Relaxed structures from a DFT study of gaseous Mg(thd); name: (2,2,6,6-tetramethyl-3,5-heptanedionato)magnesium

They can include metastable forms and fragments. An ion may have rearranged or come apart. Learned potentials proposed many of the starting structures.

The neutral form of Mg(thd) (11 C, 19 H, 1 Mg and 2 O atoms, doublet), relaxed in ωB97X-D3(BJ):
33
pbc="F F F"
Mg 0.022 0.658 3.327
C 2.519 -2.435 0.843
C 1.049 -2.308 0.401
C 0.216 -3.433 1.042
C 0.968 -2.424 -1.126
C 0.517 -0.972 0.946
O 0.581 -0.849 2.214
C 0.004 0.018 0.084
C -0.503 1.262 0.511
C -1.049 2.29 -0.495
C -0.228 3.582 -0.327
C -0.969 1.824 -1.953
C -2.52 2.559 -0.126
O -0.553 1.63 1.731
H 2.929 -3.402 0.509
H 2.604 -2.378 1.938
H 3.135 -1.633 0.404
H -0.844 -3.356 0.747
H 0.274 -3.387 2.139
H 0.592 -4.414 0.711
H 1.563 -1.646 -1.628
H -0.07 -2.357 -1.488
H 1.367 -3.402 -1.438
H -0.002 -0.192 -0.979
H 0.832 3.411 -0.575
H -0.615 4.362 -1.001
H -0.286 3.951 0.707
H -1.374 2.611 -2.609
H 0.07 1.632 -2.265
H -1.559 0.911 -2.125
H -2.94 3.325 -0.798
H -3.126 1.645 -0.23
H -2.605 2.917 0.91

The cation of Mg(thd) (11 C, 19 H, 1 Mg and 2 O atoms, charge +1, singlet), relaxed in ωB97X-D3(BJ):
33
pbc="F F F"
Mg 0.026 0.626 3.145
C 2.522 -2.436 0.831
C 1.043 -2.302 0.409
C 0.213 -3.437 1.044
C 0.939 -2.387 -1.119
C 0.525 -0.984 0.977
O 0.608 -0.891 2.274
C 0.004 0.031 0.15
C -0.506 1.287 0.533
C -1.042 2.287 -0.487
C -0.222 3.586 -0.34
C -0.948 1.786 -1.934
C -2.52 2.559 -0.133
O -0.567 1.698 1.768
H 2.921 -3.39 0.454
H 2.63 -2.428 1.925
H 3.133 -1.623 0.408
H -0.852 -3.35 0.775
H 0.303 -3.437 2.139
H 0.576 -4.406 0.67
H 1.533 -1.605 -1.617
H -0.103 -2.317 -1.466
H 1.331 -3.359 -1.45
H -0.006 -0.181 -0.912
H 0.842 3.413 -0.567
H -0.601 4.336 -1.049
H -0.305 4.001 0.675
H -1.349 2.559 -2.606
H 0.093 1.593 -2.237
H -1.54 0.872 -2.094
H -2.933 3.293 -0.841
H -3.124 1.64 -0.21
H -2.621 2.966 0.883

The anion of Mg(thd) (11 C, 19 H, 1 Mg and 2 O atoms, charge -1, singlet), relaxed in ωB97X-D3(BJ):
33
pbc="F F F"
Mg 0.023 0.696 3.514
C 2.517 -2.434 0.841
C 1.049 -2.316 0.394
C 0.221 -3.436 1.048
C 0.971 -2.454 -1.132
C 0.51 -0.969 0.935
O 0.568 -0.842 2.187
C 0.002 0.011 0.052
C -0.499 1.254 0.501
C -1.049 2.294 -0.507
C -0.222 3.58 -0.335
C -0.985 1.842 -1.971
C -2.514 2.571 -0.124
O -0.543 1.613 1.707
H 2.934 -3.41 0.538
H 2.592 -2.336 1.933
H 3.131 -1.64 0.384
H -0.836 -3.374 0.742
H 0.264 -3.352 2.144
H 0.609 -4.425 0.749
H 1.563 -1.677 -1.642
H -0.067 -2.389 -1.495
H 1.373 -3.436 -1.436
H -0.005 -0.2 -1.012
H 0.833 3.407 -0.604
H -0.618 4.38 -0.984
H -0.256 3.919 0.711
H -1.392 2.634 -2.621
H 0.05 1.644 -2.291
H -1.578 0.929 -2.142
H -2.938 3.358 -0.771
H -3.129 1.662 -0.239
H -2.58 2.895 0.924
